Relaxed surfaces of NbSi2 (P6222)

Miller indices refer to the conventional cell with roughly a = 4.8 Å, c = 6.6 Å. A slab's termination, or an adsorbate's site, needn't be the most stable one. Unless it was free, the lattice is the bulk crystal's, which may come from another functional.

A (10-11) slab with O added as an adsorbate (18 Nb, 1 O and 36 Si atoms), relaxed in RPBE with the first 38 atoms held:
55
Lattice="2.4177 7.8495 0 -9.6709 0 0 0 0 25.4596" pbc="T T F"
Si -6.009 6.554 6.345
Si -1.173 6.554 6.345
Si -4.838 4.368 6.867
Si -0.003 4.368 6.867
Si -6.117 1.494 7.417
Si -1.282 1.494 7.417
Nb -3.566 6.732 7.391
Nb 1.269 6.732 7.391
Nb -7.256 3.776 7.951
Nb -2.42 3.776 7.951
Nb -8.491 0.724 8.514
Nb -3.655 0.724 8.514
Si -5.969 5.95 8.668
Si -1.133 5.95 8.668
Si -4.828 2.997 9.019
Si 0.007 2.997 9.019
Si -6.104 0.003 9.735
Si -1.269 0.003 9.735
Si -3.684 5.265 9.669
Si 1.151 5.265 9.669
Si -7.265 2.211 10.313
Si -2.429 2.211 10.313
Nb -6.039 4.482 10.881
Nb -1.203 4.482 10.881
Si -5.997 7.153 10.889
Si -1.162 7.153 10.889
Nb -4.845 1.51 11.48
Nb -0.01 1.51 11.48
Si -8.415 3.716 12.071
Si -3.579 3.716 12.071
Nb -3.621 6.387 12.078
Nb 1.214 6.387 12.078
Si -7.265 0.808 12.647
Si -2.429 0.808 12.647
Si -6.104 3.016 13.225
Si -1.269 3.016 13.225
Si -6.102 5.604 13.29
Si -1.266 5.604 13.29
Si -4.839 0.023 13.928
Si -0.003 0.02 13.9
Si -3.538 4.932 14.307
Nb -8.469 2.259 14.443
Nb -3.644 2.299 14.434
Si 1.262 4.917 14.354
Nb -4.825 7.104 15.015
Nb -0.022 7.142 14.988
Si -6.08 1.519 15.541
Si -1.291 1.528 15.514
Nb -1.136 4.122 15.569
Nb -5.981 4.188 15.591
Si -2.431 6.481 16.116
Si 1.903 6.213 16.402
Si -8.405 3.876 16.648
Si -3.52 4.202 16.608
O -6.088 6.278 16.554

A (10-11) slab with O added as an adsorbate (18 Nb, 1 O and 36 Si atoms), relaxed in RPBE with the first 38 atoms held:
55
Lattice="2.4177 7.8495 0 -9.6709 0 0 0 0 25.4596" pbc="T T F"
Si -6.009 6.554 6.345
Si -1.173 6.554 6.345
Si -4.838 4.368 6.867
Si -0.003 4.368 6.867
Si -6.117 1.494 7.417
Si -1.282 1.494 7.417
Nb -3.566 6.732 7.391
Nb 1.269 6.732 7.391
Nb -7.256 3.776 7.951
Nb -2.42 3.776 7.951
Nb -8.491 0.724 8.514
Nb -3.655 0.724 8.514
Si -5.969 5.95 8.668
Si -1.133 5.95 8.668
Si -4.828 2.997 9.019
Si 0.007 2.997 9.019
Si -6.104 0.003 9.735
Si -1.269 0.003 9.735
Si -3.684 5.265 9.669
Si 1.151 5.265 9.669
Si -7.265 2.211 10.313
Si -2.429 2.211 10.313
Nb -6.039 4.482 10.881
Nb -1.203 4.482 10.881
Si -5.997 7.153 10.889
Si -1.162 7.153 10.889
Nb -4.845 1.51 11.48
Nb -0.01 1.51 11.48
Si -8.415 3.716 12.071
Si -3.579 3.716 12.071
Nb -3.621 6.387 12.078
Nb 1.214 6.387 12.078
Si -7.265 0.808 12.647
Si -2.429 0.808 12.647
Si -6.104 3.016 13.225
Si -1.269 3.016 13.225
Si -6.102 5.604 13.29
Si -1.266 5.604 13.29
Si -4.807 0.013 13.92
Si 0.008 0.024 13.914
Si -3.562 4.922 14.341
Si 1.329 4.908 14.262
Nb -8.479 2.3 14.448
Nb -3.649 2.285 14.438
Nb -4.844 7.13 14.971
Nb 0.005 7.07 15.021
Si -6.079 1.533 15.479
Si -1.248 1.501 15.54
Nb -1.162 4.121 15.566
Nb -5.981 4.165 15.662
Si -2.446 6.556 16.104
Si -7.221 6.66 16.139
Si 1.166 4.625 16.612
Si -3.399 4.274 16.724
O -4.881 4.213 17.414

A (10-11) slab with O added as an adsorbate (18 Nb, 1 O and 36 Si atoms), relaxed in RPBE with the first 38 atoms held:
55
Lattice="2.4177 7.8495 0 -9.6709 0 0 0 0 25.4596" pbc="T T F"
Si -6.009 6.554 6.345
Si -1.173 6.554 6.345
Si -4.838 4.368 6.867
Si -0.003 4.368 6.867
Si -6.117 1.494 7.417
Si -1.282 1.494 7.417
Nb -3.566 6.732 7.391
Nb 1.269 6.732 7.391
Nb -7.256 3.776 7.951
Nb -2.42 3.776 7.951
Nb -8.491 0.724 8.514
Nb -3.655 0.724 8.514
Si -5.969 5.95 8.668
Si -1.133 5.95 8.668
Si -4.828 2.997 9.019
Si 0.007 2.997 9.019
Si -6.104 0.003 9.735
Si -1.269 0.003 9.735
Si -3.684 5.265 9.669
Si 1.151 5.265 9.669
Si -7.265 2.211 10.313
Si -2.429 2.211 10.313
Nb -6.039 4.482 10.881
Nb -1.203 4.482 10.881
Si -5.997 7.153 10.889
Si -1.162 7.153 10.889
Nb -4.845 1.51 11.48
Nb -0.01 1.51 11.48
Si -8.415 3.716 12.071
Si -3.579 3.716 12.071
Nb -3.621 6.387 12.078
Nb 1.214 6.387 12.078
Si -7.265 0.808 12.647
Si -2.429 0.808 12.647
Si -6.104 3.016 13.225
Si -1.269 3.016 13.225
Si -6.102 5.604 13.29
Si -1.266 5.604 13.29
Si -9.646 0.03 13.923
Si -4.826 0.045 13.888
Si -3.551 4.935 14.298
Si 1.297 4.909 14.289
Nb -8.437 2.286 14.498
Nb -3.632 2.306 14.461
Nb -4.844 7.122 14.958
Nb 0.029 7.098 14.98
Si -1.234 1.531 15.532
Nb -5.979 4.113 15.567
Nb -1.159 4.173 15.574
Si -6.008 1.457 15.653
Si -7.235 6.497 16.073
Si -2.37 6.649 16.062
Si -3.587 4.281 16.609
Si 1.237 4.335 16.621
O -3.462 7.839 16.771

A (10-11) slab (18 Nb and 36 Si atoms), relaxed in RPBE with the first 38 atoms held:
54
Lattice="2.4177 7.8495 0 -9.6709 0 0 0 0 25.4596" pbc="T T F"
Si -6.009 6.554 6.345
Si -1.173 6.554 6.345
Si -4.838 4.368 6.867
Si -0.003 4.368 6.867
Si -6.117 1.494 7.417
Si -1.282 1.494 7.417
Nb -3.566 6.732 7.391
Nb 1.269 6.732 7.391
Nb -7.256 3.776 7.951
Nb -2.42 3.776 7.951
Nb -8.491 0.724 8.514
Nb -3.655 0.724 8.514
Si -5.969 5.95 8.668
Si -1.133 5.95 8.668
Si -4.828 2.997 9.019
Si 0.007 2.997 9.019
Si -6.104 0.003 9.735
Si -1.269 0.003 9.735
Si -3.684 5.265 9.669
Si 1.151 5.265 9.669
Si -7.265 2.211 10.313
Si -2.429 2.211 10.313
Nb -6.039 4.482 10.881
Nb -1.203 4.482 10.881
Si -5.997 7.153 10.889
Si -1.162 7.153 10.889
Nb -4.845 1.51 11.48
Nb -0.01 1.51 11.48
Si -8.415 3.716 12.071
Si -3.579 3.716 12.071
Nb -3.621 6.387 12.078
Nb 1.214 6.387 12.078
Si -7.265 0.808 12.647
Si -2.429 0.808 12.647
Si -6.104 3.016 13.225
Si -1.269 3.016 13.225
Si -6.102 5.604 13.29
Si -1.266 5.604 13.29
Si -4.829 0.022 13.942
Si 0.006 0.024 13.941
Si -3.55 4.92 14.295
Si 1.284 4.918 14.295
Nb -8.49 2.293 14.444
Nb -3.654 2.293 14.445
Nb -4.838 7.094 15.009
Nb -0.002 7.095 15.009
Si -6.116 1.524 15.546
Si -1.282 1.526 15.546
Nb -5.984 4.138 15.569
Nb -1.147 4.139 15.569
Si -7.259 6.498 16.092
Si -2.425 6.501 16.095
Si -3.588 4.305 16.616
Si 1.246 4.306 16.618
